Relaxed surfaces of Al8SbAs7 (F-43m)

Miller indices refer to the conventional cell with roughly a = 11.6 Å. A slab's termination, or an adsorbate's site, needn't be the most stable one. Unless it was free, the lattice is the bulk crystal's, which may come from another functional.

A (110) slab (24 Al, 21 As and 3 Sb atoms), relaxed in r2SCAN with the first 16 atoms held:
48
Lattice="8.1208 0 0 0 11.4845 0 0 0 24.5121" pbc="T T F"
Al 4.06 4.249 11.2
As 2.027 2.871 11.285
As 6.094 2.871 11.285
Al 0 4.311 11.276
As 2.034 8.613 11.278
As 6.087 8.613 11.278
Al 4.06 10.053 11.287
Al 0 9.992 11.363
As 0 0.005 13.312
As 4.06 0 13.312
Al 2.036 1.432 13.312
Al 6.085 1.432 13.312
As 0 5.737 13.312
Sb 4.06 5.742 13.312
Al 1.949 7.235 13.312
Al 6.172 7.235 13.312
As 2.081 8.365 7.049
As 6.04 8.365 7.049
As 2.05 2.815 7.053
As 6.071 2.815 7.053
Al 0 9.468 7.594
Al 0 3.924 7.736
Al 4.06 3.999 7.673
Al 4.06 9.612 7.72
Sb 0 0.021 9.189
Al 2.118 1.551 9.17
Al 6.003 1.551 9.17
Al 2.031 7.2 9.217
Al 6.09 7.2 9.217
As 4.06 0.027 9.256
As 0 5.785 9.293
As 4.06 5.794 9.277
As 2.016 2.886 15.325
As 6.104 2.886 15.325
As 2.018 8.681 15.314
As 6.103 8.681 15.314
Al 0 4.338 15.39
Al 0 10.109 15.424
Al 4.06 10.088 15.371
Al 4.06 4.269 15.513
Al 2.037 6.776 16.823
Al 6.084 6.776 16.823
Al 2.071 1.058 16.911
Al 6.049 1.058 16.911
As 0 5.628 17.479
As 4.06 11.335 17.487
As 4.06 5.644 17.561
Sb 0 11.281 17.858

A (110) slab (24 Al, 21 As and 3 Sb atoms), relaxed in r2SCAN:
48
Lattice="8.1208 0 0 0 11.4845 0 0 0 26.4684" pbc="T T F"
As 2.02 8.587 6.98
As 6.101 8.587 6.98
Al 0 9.662 7.619
Al 4.06 9.594 7.691
Sb 4.06 5.536 8.708
As 0 5.729 8.98
Al 1.985 7.13 9.05
Al 6.136 7.13 9.05
As 0 0.099 9.157
As 4.06 0.076 9.21
Al 2.03 1.275 9.755
Al 6.091 1.275 9.755
Al 4.06 4.546 11.103
Al 0 4.601 11.097
As 2.063 8.613 11.135
As 6.057 8.613 11.135
Al 0 9.938 11.157
As 2.026 3.104 11.267
As 6.095 3.104 11.267
Al 4.06 10.05 11.289
Sb 0 0.058 13.234
As 4.06 0.116 13.234
Al 2.102 1.624 13.234
Al 6.019 1.624 13.234
As 4.06 5.843 13.234
As 0 5.859 13.234
Al 2.033 7.278 13.234
Al 6.088 7.278 13.234
As 2.026 3.104 15.202
As 6.095 3.104 15.202
Al 4.06 10.05 15.18
As 2.063 8.613 15.334
As 6.057 8.613 15.334
Al 0 9.938 15.312
Al 4.06 4.546 15.365
Al 0 4.601 15.371
Al 2.03 1.275 16.713
Al 6.091 1.275 16.713
As 0 0.099 17.312
As 4.06 0.076 17.259
Al 1.985 7.13 17.418
Al 6.136 7.13 17.418
As 0 5.729 17.488
Sb 4.06 5.536 17.761
Al 4.06 9.594 18.777
Al 0 9.662 18.849
As 2.02 8.587 19.488
As 6.101 8.587 19.488

A (311) slab (48 Al, 42 As and 6 Sb atoms), relaxed in r2SCAN with the first 32 atoms held:
96
Lattice="14.0656 0 0 4.6885 15.5501 0 0 0 23.4576" pbc="T T F"
Sb 7.033 2.12 10.604
As 14.061 2.118 10.603
As 8.203 6.009 10.609
As 15.236 6.012 10.603
Sb 9.377 9.896 10.604
As 16.406 9.893 10.603
As 10.547 13.784 10.609
As 17.58 13.787 10.603
Al 11.721 2.833 11.041
Al 5.857 6.716 11.031
Al 12.89 6.71 11.041
Al 14.066 10.608 11.041
Al 8.202 14.491 11.031
Al 15.234 14.485 11.041
Al 4.595 2.856 11.054
Al 6.939 10.631 11.054
As 3.518 1.056 12.337
As 10.551 1.06 12.331
As 11.721 4.948 12.336
As 4.693 4.95 12.337
As 5.863 8.831 12.337
As 12.896 8.835 12.331
As 7.037 12.725 12.337
As 14.066 12.723 12.336
Al 1.219 1.838 12.717
Al 2.344 5.57 12.717
Al 3.563 9.613 12.717
Al 4.689 13.345 12.717
Al 9.384 5.653 12.767
Al 11.728 13.428 12.767
Al 8.252 1.753 12.855
Al 10.596 9.528 12.855
Sb 13.99 3.387 6.797
Sb 16.334 11.163 6.797
As 13.081 0.822 7.038
As 7.266 4.972 7.005
As 8.021 7.39 7.022
As 15.425 8.597 7.038
As 9.61 12.747 7.005
As 10.366 15.165 7.022
Al 12.092 4.721 7.981
Al 14.436 12.496 7.981
Al 3.893 0.822 8.096
Al 10.941 1.056 8.061
Al 5.121 4.959 8.092
Al 6.238 8.597 8.096
Al 13.286 8.831 8.061
Al 7.465 12.735 8.092
As 3.551 3.178 8.776
As 11.769 7.026 8.772
As 5.895 10.953 8.776
As 14.113 14.801 8.772
As 10.419 3.251 8.909
As 4.519 7.13 8.934
As 12.763 11.026 8.909
As 6.863 14.905 8.934
Al 15.169 3.849 9.25
Al 8.105 4.081 9.183
Al 9.298 7.63 9.168
Al 17.513 11.624 9.25
Al 10.449 11.856 9.183
Al 11.642 15.405 9.168
Al 13.908 0.094 9.287
Al 16.252 7.869 9.287
As 8.191 3.926 14.013
As 15.173 3.893 14.01
As 9.311 7.75 14.004
As 10.535 11.701 14.013
As 17.518 11.668 14.01
As 11.656 15.525 14.004
Sb 14.043 0.048 14.114
Sb 16.387 7.823 14.114
Al 4.627 0.683 14.57
Al 5.861 4.517 14.622
Al 12.801 4.63 14.589
Al 6.971 8.458 14.57
Al 8.205 12.292 14.622
Al 15.145 12.405 14.589
Al 11.569 0.728 14.678
Al 13.913 8.503 14.678
Al 8.784 0.219 15.596
Al 9.553 2.703 15.608
Al 3.006 4.044 15.557
Al 11.128 7.994 15.596
Al 11.897 10.478 15.608
Al 5.35 11.819 15.557
Al 3.857 6.462 15.717
Al 6.201 14.237 15.717
As 4.874 2.663 15.945
As 6.194 6.589 15.947
As 7.218 10.438 15.945
As 8.538 14.364 15.947
As 11.873 2.83 15.966
As 12.995 6.617 15.995
As 14.217 10.605 15.966
As 15.339 14.392 15.995

A (331) slab (32 Al, 28 As and 4 Sb atoms), relaxed in r2SCAN with the first 32 atoms held:
64
Lattice="8.1208 0 0 4.0604 17.6989 0 0 0 23.8476" pbc="T T F"
Al 1.949 7.974 9.775
Al 6.172 7.974 9.775
Al 8.121 16.773 9.793
Al 4.06 16.73 9.88
Sb 4.06 6.521 10.117
As 8.121 6.516 10.118
As 6.094 15.369 10.114
As 10.147 15.369 10.114
Al 8.121 11.104 11.039
Al 2.036 2.325 11.106
Al 6.085 2.325 11.106
Al 4.06 11.181 11.099
As 4.06 0.932 11.435
As 8.121 0.936 11.433
As 6.087 9.782 11.438
As 10.155 9.782 11.438
Al 8.121 5.594 12.427
Al 6.009 14.494 12.409
Al 10.232 14.494 12.409
Al 4.06 5.552 12.515
As 2.027 4.191 12.748
As 6.094 4.191 12.748
As 4.06 13.036 12.753
Sb 8.121 13.041 12.752
Al 4.06 0.003 13.734
Al 6.096 8.846 13.741
Al 10.145 8.846 13.741
Al 4.06 17.624 13.674
As 4.06 7.457 14.068
As 8.121 7.452 14.069
As 6.094 16.302 14.073
As 10.147 16.302 14.073
Sb 4.06 17.141 7.116
As 2.021 8.586 7.355
As 6.098 8.585 7.355
As 8.12 17.363 7.369
Al 2.047 0.861 7.7
Al 6.072 0.862 7.7
Al 8.119 9.837 7.678
Al 4.059 9.807 7.777
As 8.12 12.061 8.589
As 1.995 3.119 8.663
As 6.126 3.119 8.663
As 4.059 12.065 8.667
Al 4.06 4.319 8.875
Al 8.121 4.446 8.969
Al 6.113 13.101 9.428
Al 10.126 13.101 9.43
Al 2.114 3.197 15.104
Al 6.009 3.197 15.104
Al 4.062 11.859 15.117
Al 8.123 11.79 15.257
As 4.061 1.7 15.492
As 6.064 10.506 15.479
As 10.181 10.505 15.48
Sb 8.121 1.584 15.706
Al 8.121 5.891 15.943
Al 6.091 14.667 15.897
Al 10.152 14.667 15.898
Al 4.06 5.958 15.977
As 2.043 4.966 16.833
As 6.077 4.966 16.834
As 4.061 13.728 16.759
As 8.122 13.752 16.798

A (331) slab (32 Al, 28 As and 4 Sb atoms), relaxed in r2SCAN with the first 32 atoms held:
64
Lattice="8.1208 0 0 4.0604 17.6989 0 0 0 23.8476" pbc="T T F"
Al 1.949 7.974 9.775
Al 6.172 7.974 9.775
Al 8.121 16.773 9.793
Al 4.06 16.73 9.88
Sb 4.06 6.521 10.117
As 8.121 6.516 10.118
As 6.094 15.369 10.114
As 10.147 15.369 10.114
Al 8.121 11.104 11.039
Al 2.036 2.325 11.106
Al 6.085 2.325 11.106
Al 4.06 11.181 11.099
As 4.06 0.932 11.435
As 8.121 0.936 11.433
As 6.087 9.782 11.438
As 10.155 9.782 11.438
Al 8.121 5.594 12.427
Al 6.009 14.494 12.409
Al 10.232 14.494 12.409
Al 4.06 5.552 12.515
As 2.027 4.191 12.748
As 6.094 4.191 12.748
As 4.06 13.036 12.753
Sb 8.121 13.041 12.752
Al 4.06 0.003 13.734
Al 6.096 8.846 13.741
Al 10.145 8.846 13.741
Al 4.06 17.624 13.674
As 4.06 7.457 14.068
As 8.121 7.452 14.069
As 6.094 16.302 14.073
As 10.147 16.302 14.073
Sb 4.061 17.156 7.119
As 2.016 8.575 7.334
As 6.099 8.573 7.333
As 8.121 17.363 7.362
Al 2.055 0.902 7.649
Al 6.066 0.901 7.649
Al 8.117 9.82 7.638
Al 4.059 9.778 7.726
As 2 3.127 8.647
As 6.122 3.127 8.647
As 8.118 12.047 8.592
As 4.058 12.036 8.658
Al 4.061 4.337 8.832
Al 8.121 4.428 8.999
Al 6.096 13.236 9.117
Al 10.141 13.234 9.12
Al 2.103 3.149 15.118
Al 6.018 3.15 15.118
Al 4.061 11.86 15.126
Al 8.121 11.801 15.252
As 4.061 1.707 15.458
As 6.066 10.507 15.477
As 10.177 10.508 15.476
Sb 8.121 1.607 15.682
Al 8.121 5.876 15.943
Al 6.093 14.664 15.905
Al 10.151 14.667 15.908
Al 4.06 5.949 15.979
As 2.045 4.96 16.821
As 6.075 4.961 16.822
As 4.061 13.728 16.768
As 8.122 13.751 16.815

A (100) slab (16 Al, 14 As and 2 Sb atoms), relaxed in r2SCAN with the first 12 atoms held:
32
Lattice="8.1208 0 0 0 8.1208 0 0 0 25.8259" pbc="T T F"
As 0 4.06 11.446
Sb 0 0 11.451
As 4.06 0 11.456
As 4.06 4.06 11.451
Al 4.06 2.036 12.882
Al 0 2.111 12.944
Al 0 6.009 12.944
Al 4.06 6.085 12.882
As 2.034 2.027 14.322
As 6.087 2.027 14.322
As 2.034 6.094 14.322
As 6.087 6.094 14.322
Al 4.06 2.144 8.444
As 1.784 2.058 8.504
As 6.337 2.058 8.504
As 2.262 6.059 8.482
As 5.859 6.059 8.482
Al 0 6.215 8.883
Al 2.167 8.111 9.909
Al 5.954 8.111 9.909
Al 2.046 4.074 10.01
Al 6.075 4.074 10.01
Al 2.013 8.112 15.733
Al 6.108 8.112 15.733
Al 2.015 4.07 15.771
Al 6.106 4.07 15.771
As 4.06 0.283 17.14
Al 0 2.042 17.059
As 0 4.319 17.222
As 0 7.882 17.225
Al 4.06 6.132 17.266
Sb 4.06 3.682 17.56

A (100) slab (32 Al, 28 As and 4 Sb atoms), relaxed in r2SCAN:
64
Lattice="11.4845 0 0 0 11.4845 0 0 0 25.7747" pbc="T T F"
Sb 0.398 4.937 6.888
As 3.326 7.909 7.079
As 2.314 3.04 7.202
As 5.076 6.09 7.151
Al 1.518 6.869 8.506
Al 9.959 4.018 8.586
Al 3.977 4.326 8.602
Al 1.214 1.406 8.729
Al 3.954 9.47 8.79
Al 7.963 2.238 8.942
Al 6.587 6.736 8.905
Al 10.89 10.902 9.061
As 0.084 8.575 9.818
As 5.74 2.898 9.873
As 8.632 5.761 9.868
As 2.948 11.422 9.876
As 8.625 0.065 9.951
As 5.828 8.704 10.076
As 11.399 2.875 10.226
As 2.812 5.724 10.248
Al 4.374 1.373 11.345
Al 10.07 7.224 11.325
Al 1.583 9.899 11.326
Al 7.242 4.303 11.357
Al 4.26 7.28 11.449
Al 9.927 1.524 11.549
Al 7.236 10.139 11.493
Al 1.374 4.281 11.559
As 2.844 2.759 12.811
As 8.647 8.604 12.809
Sb 0.052 11.416 12.845
Sb 5.795 5.811 12.93
As 11.434 5.774 12.892
As 5.692 11.453 12.883
As 8.587 2.983 12.964
As 2.905 8.623 12.966
Al 7.116 1.462 14.215
Al 4.185 4.218 14.226
Al 1.494 7.088 14.281
Al 10.002 9.947 14.325
Al 1.499 1.44 14.418
Al 10.116 4.37 14.43
Al 7.325 7.328 14.449
Al 4.328 10.003 14.449
As 8.554 0.019 15.526
As 5.656 2.867 15.549
As 0.086 8.523 15.698
As 2.882 5.678 15.824
As 11.482 2.844 15.901
As 8.69 5.805 15.899
As 2.89 11.466 15.907
As 5.826 8.652 15.957
Al 5.148 6.325 16.714
Al 2.221 3.505 16.833
Al 0.844 10.491 16.87
Al 6.956 4.336 17.046
Al 9.697 7.757 16.985
Al 9.719 1.416 17.173
Al 4.216 1.725 17.189
Al 7.26 10.358 17.269
As 8.056 2.702 18.572
As 10.818 11.137 18.624
As 9.069 9.318 18.696
Sb 6.14 0.805 18.886
